Relaxed surfaces of La3Al5O12 (Ia-3d)

Miller indices refer to the conventional cell with roughly a = 12.5 Å. A slab's termination, or an adsorbate's site, needn't be the most stable one. Unless it was free, the lattice is the bulk crystal's, which may come from another functional.

A (110) slab (40 Al, 24 La and 96 O atoms), relaxed in r2SCAN with the first 88 atoms held:
160
Lattice="10.7388 0 0 -3.5796 10.1247 0 0 0 33.1764" pbc="T T F"
O 7.33 3.973 12.113
O 5.198 6.151 12.113
Al 0 0 12.204
Al 5.369 0 12.204
Al -1.79 5.062 12.204
Al 3.58 5.062 12.204
O 1.961 3.973 12.295
O -0.171 6.151 12.295
O 6.497 1.436 12.897
O 6.032 8.688 12.897
O 9.611 1.318 13.102
O 2.917 8.806 13.102
O 4.558 3.691 13.193
O 7.971 6.433 13.193
La 2.685 1.898 13.3
Al 6.264 3.164 13.3
Al 6.264 6.961 13.3
La -0.895 8.226 13.3
O 4.242 0.118 13.795
O -2.452 10.007 13.795
O -1.303 4.197 13.886
O 3.093 5.928 13.886
La 8.054 0 14.396
Al -0.895 2.531 14.396
La 0.895 5.062 14.396
Al 2.685 7.593 14.396
O 0.811 2.702 14.907
O 0.979 7.423 14.907
O 6.672 3.555 14.998
O 5.856 6.57 14.998
Al 4.475 0.633 15.492
La 4.475 4.43 15.492
La 8.054 5.695 15.492
Al -2.685 9.492 15.492
O 3.409 2.066 15.6
O -1.619 8.059 15.6
O 8.778 1.908 15.691
O 3.751 8.217 15.691
O 6.181 0.989 15.895
O 6.348 9.135 15.895
O 2.277 4.42 16.497
O -0.487 5.704 16.497
Al 1.79 2.531 16.588
Al 7.159 2.531 16.588
Al 0 7.593 16.588
Al 5.369 7.593 16.588
O 1.303 0.642 16.679
O 0.487 9.483 16.679
O 8.138 4.073 17.281
O 4.391 6.052 17.281
O 5.54 3.155 17.486
O 6.988 6.97 17.486
O 0.171 2.997 17.577
O 1.619 7.128 17.577
La 9.844 0.633 17.684
Al -0.895 4.43 17.684
Al 2.685 5.695 17.684
La 2.685 9.492 17.684
O 7.646 1.508 18.179
O 4.882 8.617 18.179
O 2.768 2.361 18.27
O -0.979 7.764 18.27
La 2.685 0 18.78
Al 4.475 2.531 18.78
La 6.264 5.062 18.78
Al -2.685 7.593 18.78
O 4.882 0.866 19.291
O -3.093 9.259 19.291
O -0.662 4.944 19.382
O 2.452 5.18 19.382
Al 8.054 1.898 19.876
La 0.895 3.164 19.876
La 0.895 6.961 19.876
Al 4.475 8.226 19.876
O 9.76 1.371 19.984
O 2.768 8.754 19.984
O 4.707 3.744 20.075
O 7.822 6.381 20.075
O 7.822 3.626 20.279
O 4.707 6.499 20.279
O 1.619 1.089 20.881
O 0.171 9.036 20.881
Al 0 0 20.972
Al 5.369 0 20.972
Al -1.79 5.062 20.972
Al 3.58 5.062 20.972
O 6.988 1.089 21.063
O 5.54 9.036 21.063
O 5.738 8.827 7.84
O 7.228 5.875 8.015
O 1.747 9.993 8.173
Al 6.058 7.214 8.255
O 0.399 0.873 8.419
La -1.298 5.695 8.558
O 8.176 1.165 8.744
O 4.579 6.293 8.654
Al 9.625 0.132 8.765
La 2.652 5.293 8.928
O -1.685 7.896 8.861
Al 6.484 0.799 9.011
O 3.069 1.794 9.059
La -0.01 9.486 9.335
Al 1.358 1.847 9.39
O 0.728 6.622 9.4
O 1.041 3.614 9.451
O 5.947 2.453 9.591
O 6.42 7.453 10.015
Al 4.283 2.379 10.187
La 6.225 4.97 10.158
Al -2.651 7.74 10.327
O 3.988 4.097 10.564
O 8.478 5.996 10.637
O 2.984 10.118 10.669
O 6.017 10.121 10.655
La 4.396 8.228 11.003
La 8.233 1.906 11.111
O 2.668 6.316 11.149
Al 0.995 6.879 11.14
O 0.991 1.663 11.233
Al 0.693 3.435 11.195
O -0.984 3.792 11.187
O 4.131 1.133 11.397
O -2.261 9.01 11.423
O 0.807 8.589 11.482
O 2.596 3.527 21.694
O -0.471 3.948 21.754
O 2.342 6.196 21.779
O -0.799 6.725 21.944
O 4.458 1.254 22.027
Al 2.785 1.817 22.036
Al -1.097 8.497 21.982
O -2.774 8.854 21.989
La 6.443 6.969 22.066
La 6.186 3.166 22.174
O 10.268 0.933 22.539
O 4.773 5.056 22.507
O 7.807 5.059 22.521
O 2.198 9.159 22.612
Al -0.861 2.677 22.85
Al 2.493 7.441 22.989
La 4.435 10.032 23.018
O 8.209 2.391 23.161
O 4.157 7.515 23.585
O -0.749 8.677 23.725
O 2.518 1.56 23.777
La 1.78 4.424 23.842
Al -0.432 6.909 23.786
O 1.279 6.857 24.117
La 4.441 0.231 24.249
Al 4.695 5.861 24.165
O 0.105 2.834 24.315
Al 7.835 5.195 24.411
O 6.386 6.228 24.433
O 6.369 1.23 24.522
La 0.491 0.633 24.618
O -1.391 5.936 24.757
Al 7.848 2.151 24.921
O 3.537 4.931 25.004
O 9.018 0.812 25.162
O 7.528 3.765 25.337

A (110) slab (40 Al, 24 La and 96 O atoms), relaxed in r2SCAN with the first 92 atoms held:
160
Lattice="10.7388 0 0 -3.5796 10.1247 0 0 0 33.8695" pbc="T T F"
O 0.811 2.702 12.113
O 0.979 7.423 12.113
O 6.672 3.555 12.204
O 5.856 6.57 12.204
Al 4.475 0.633 12.699
La 4.475 4.43 12.699
La 8.054 5.695 12.699
Al -2.685 9.492 12.699
O 3.409 2.066 12.806
O -1.619 8.059 12.806
O 8.778 1.908 12.897
O 3.751 8.217 12.897
O 6.181 0.989 13.102
O 6.348 9.135 13.102
O 2.277 4.42 13.703
O -0.487 5.704 13.703
Al 1.79 2.531 13.795
Al 7.159 2.531 13.795
Al 0 7.593 13.795
Al 5.369 7.593 13.795
O 1.303 0.642 13.886
O 0.487 9.483 13.886
O 8.138 4.073 14.488
O 4.391 6.052 14.488
O 5.54 3.155 14.692
O 6.988 6.97 14.692
O 0.171 2.997 14.783
O 1.619 7.128 14.783
La 9.844 0.633 14.891
Al -0.895 4.43 14.891
Al 2.685 5.695 14.891
La 2.685 9.492 14.891
O 7.646 1.508 15.385
O 4.882 8.617 15.385
O 2.768 2.361 15.476
O -0.979 7.764 15.476
La 2.685 0 15.987
Al 4.475 2.531 15.987
La 6.264 5.062 15.987
Al -2.685 7.593 15.987
O 4.882 0.866 16.497
O -3.093 9.259 16.497
O -0.662 4.944 16.588
O 2.452 5.18 16.588
Al 8.054 1.898 17.083
La 0.895 3.164 17.083
La 0.895 6.961 17.083
Al 4.475 8.226 17.083
O 9.76 1.371 17.19
O 2.768 8.754 17.19
O 4.707 3.744 17.281
O 7.822 6.381 17.281
O 7.822 3.626 17.486
O 4.707 6.499 17.486
O 1.619 1.089 18.088
O 0.171 9.036 18.088
Al 0 0 18.179
Al 5.369 0 18.179
Al -1.79 5.062 18.179
Al 3.58 5.062 18.179
O 6.988 1.089 18.27
O 5.54 9.036 18.27
O 2.452 3.626 18.872
O -0.662 6.499 18.872
O -0.662 3.744 19.076
O 2.452 6.381 19.076
O 4.391 1.371 19.167
O -2.601 8.754 19.167
Al 2.685 1.898 19.275
La 6.264 3.164 19.275
La 6.264 6.961 19.275
Al -0.895 8.226 19.275
O 4.707 4.944 19.769
O 7.822 5.18 19.769
O 10.252 0.866 19.86
O 2.277 9.259 19.86
La 8.054 0 20.371
Al -0.895 2.531 20.371
La 0.895 5.062 20.371
Al 2.685 7.593 20.371
O 8.138 2.361 20.881
O 4.391 7.764 20.881
O 2.277 1.508 20.972
O -0.487 8.617 20.972
La 4.475 0.633 21.467
Al 4.475 4.43 21.467
Al 8.054 5.695 21.467
La -2.685 9.492 21.467
O 5.54 2.997 21.574
O 6.988 7.128 21.574
O 0.171 3.155 21.665
O 1.619 6.97 21.665
O 9.501 0.092 8.039
O 3.028 10.032 8.039
La 8.067 1.852 8.224
La 4.462 8.272 8.224
Al 0.73 3.33 8.437
O -0.956 3.741 8.413
O 2.746 6.383 8.413
Al 1.06 6.795 8.437
O 0.965 1.594 8.837
O 0.825 8.531 8.837
O 7.412 3.87 9.386
O 5.117 6.254 9.386
Al 10.546 0.247 9.524
O 1.996 4.033 9.507
O -0.206 6.092 9.507
Al 1.983 9.878 9.524
Al 8.939 4.872 9.587
Al 3.59 5.252 9.587
O 6.412 1.424 10.069
O 6.116 8.701 10.069
O 4.54 3.713 10.266
O 7.989 6.412 10.266
O 9.485 1.434 10.369
O 3.044 8.691 10.369
La 2.618 1.918 10.495
Al 6.256 3.153 10.485
Al 6.273 6.972 10.485
La -0.828 8.207 10.495
O 4.258 0.126 10.932
O -2.468 9.999 10.932
O -1.281 4.214 11.206
O 3.071 5.911 11.206
La 8.054 0 11.662
Al 9.829 2.558 11.683
La 0.895 5.062 11.745
Al 2.7 7.566 11.683
O 2.77 4.123 21.816
O -0.981 6.001 21.816
O 6.712 0.559 22.44
O 5.816 9.566 22.44
Al 1.801 2.607 22.576
O 7.649 4.421 22.634
O 4.879 5.704 22.634
Al -0.011 7.518 22.576
Al 7.173 2.574 22.654
Al 5.356 7.55 22.654
O 0.773 1.004 23.324
O 1.017 9.12 23.324
Al 9.79 0.866 23.367
O 3.345 1.859 23.363
O -1.555 8.266 23.363
Al 2.739 9.259 23.367
O 8.731 2.144 23.634
O 3.798 7.981 23.634
La -0.84 4.469 23.86
La 2.63 5.655 23.86
O 1.312 3.686 23.99
O 0.478 6.439 23.99
O 6.109 2.735 24.125
O 6.419 7.39 24.125
Al 4.431 2.552 24.635
La 6.264 5.062 24.616
Al -2.641 7.572 24.635
La 2.685 0 24.946
O 4.102 4.232 25.091
O 8.427 5.893 25.091
O 4.198 1.279 25.825
O -2.408 8.846 25.825
